Relaxed crystal structures

Zr5Ge3O16 (C2), relaxed in r2SCAN:
{"group": "C2", "cell": {"a": 6.99, "b": 10.557, "c": 7.015, "beta": 90.09}, "sites": [["Zr", "2a", 0, 0, 0], ["Zr", "2a", 0, 0.4951, 0], ["Zr", "2b", 0, 0.005, 0.5], ["Zr", "4c", 0.243, 0.2513, 0.7426], ["Ge", "2b", 0, 0.5032, 0.5], ["Ge", "4c", 0.2538, 0.2494, 0.2445], ["O", "4c", 0.9426, 0.0886, 0.244], ["O", "4c", 0.2416, 0.9096, 0.0571], ["O", "4c", 0.9555, 0.5836, 0.7201], ["O", "4c", 0.2206, 0.421, 0.5464], ["O", "4c", 0.2145, 0.1716, 0.463], ["O", "4c", 0.2778, 0.1602, 0.0296], ["O", "4c", 0.4685, 0.3381, 0.2735], ["O", "4c", 0.0364, 0.3315, 0.2096]]}

Zr3Ge2O10 (I41/a), relaxed in r2SCAN:
{"group": "I4_1/a", "origin": 1, "cell": {"a": 11.038, "c": 10.571}, "sites": [["Zr", "4a", 0, 0, 0], ["Zr", "4b", 0, 0, 0.5], ["Zr", "16f", 0.8929, 0.1967, 0.2535], ["Ge", "16f", 0.1981, 0.0963, 0.2451], ["O", "16f", 0.135, 0.9107, 0.0856], ["O", "16f", 0.3221, 0.0242, 0.1681], ["O", "16f", 0.0725, 0.155, 0.1591], ["O", "16f", 0.2625, 0.2178, 0.3291], ["O", "16f", 0.1278, 0.9783, 0.333]]}

Zr5Ge3O16 (I-4), relaxed in r2SCAN:
{"group": "I-4", "cell": {"a": 7.003, "c": 21.117}, "sites": [["Zr", "2a", 0, 0, 0], ["Zr", "2c", 0, 0.5, 0.25], ["Zr", "4e", 0, 0, 0.2466], ["Zr", "4f", 0, 0.5, 0.9985], ["Zr", "8g", 0.7419, 0.2436, 0.1253], ["Ge", "2b", 0, 0, 0.5], ["Ge", "2d", 0, 0.5, 0.75], ["Ge", "8g", 0.245, 0.2542, 0.1247], ["O", "8g", 0.2435, 0.942, 0.0441], ["O", "8g", 0.0575, 0.7423, 0.2049], ["O", "8g", 0.7198, 0.4558, 0.0413], ["O", "8g", 0.5459, 0.2207, 0.2098], ["O", "8g", 0.4624, 0.2146, 0.0851], ["O", "8g", 0.0293, 0.2789, 0.0804], ["O", "8g", 0.2731, 0.4684, 0.1691], ["O", "8g", 0.2097, 0.0361, 0.1652]]}

Zr2GeO6 (C2/c), relaxed in r2SCAN:
{"group": "C2/c", "cell": {"a": 7.076, "b": 10.591, "c": 11.067, "beta": 108.28}, "sites": [["Zr", "4e", 0, 0.1396, 0.25], ["Zr", "4e", 0, 0.6327, 0.25], ["Zr", "8f", 0.157, 0.1188, 0.5864], ["Ge", "8f", 0.3369, 0.1203, 0.9174], ["O", "8f", 0.0266, 0.9575, 0.9063], ["O", "8f", 0.2696, 0.7826, 0.7943], ["O", "8f", 0.3675, 0.043, 0.0648], ["O", "8f", 0.2925, 0.033, 0.7718], ["O", "8f", 0.5561, 0.2094, 0.9283], ["O", "8f", 0.1083, 0.202, 0.8902]]}

Zr11Ge5O32 (P-4), relaxed in PBEsol:
{"group": "P-4", "cell": {"a": 7.03, "c": 10.457}, "sites": [["Zr", "1a", 0, 0, 0], ["Zr", "1b", 0, 0, 0.5], ["Zr", "1d", 0.5, 0.5, 0.5], ["Zr", "2g", 0, 0.5, 0.9942], ["Zr", "2g", 0, 0.5, 0.4981], ["Zr", "4h", 0.744, 0.2504, 0.2494], ["Ge", "1c", 0.5, 0.5, 0], ["Ge", "4h", 0.2458, 0.2483, 0.2486], ["O", "4h", 0.2438, 0.946, 0.0915], ["O", "4h", 0.7225, 0.4559, 0.0832], ["O", "4h", 0.0533, 0.7466, 0.4076], ["O", "4h", 0.5535, 0.248, 0.4107], ["O", "4h", 0.4647, 0.218, 0.1665], ["O", "4h", 0.0301, 0.2683, 0.1575], ["O", "4h", 0.2574, 0.4645, 0.3369], ["O", "4h", 0.2366, 0.0343, 0.3403]]}

Zr11Ge5O32 (P-4), relaxed in r2SCAN:
{"group": "P-4", "cell": {"a": 7.049, "c": 10.522}, "sites": [["Zr", "1a", 0, 0, 0], ["Zr", "1b", 0, 0, 0.5], ["Zr", "1d", 0.5, 0.5, 0.5], ["Zr", "2g", 0, 0.5, 0.9942], ["Zr", "2g", 0, 0.5, 0.4981], ["Zr", "4h", 0.7436, 0.2506, 0.2493], ["Ge", "1c", 0.5, 0.5, 0], ["Ge", "4h", 0.2457, 0.2481, 0.2486], ["O", "4h", 0.2438, 0.9444, 0.0904], ["O", "4h", 0.7207, 0.4552, 0.0818], ["O", "4h", 0.0547, 0.7462, 0.4088], ["O", "4h", 0.5547, 0.2478, 0.4117], ["O", "4h", 0.4633, 0.2171, 0.168], ["O", "4h", 0.0315, 0.2688, 0.1589], ["O", "4h", 0.2581, 0.4631, 0.3352], ["O", "4h", 0.2353, 0.0355, 0.3387]]}
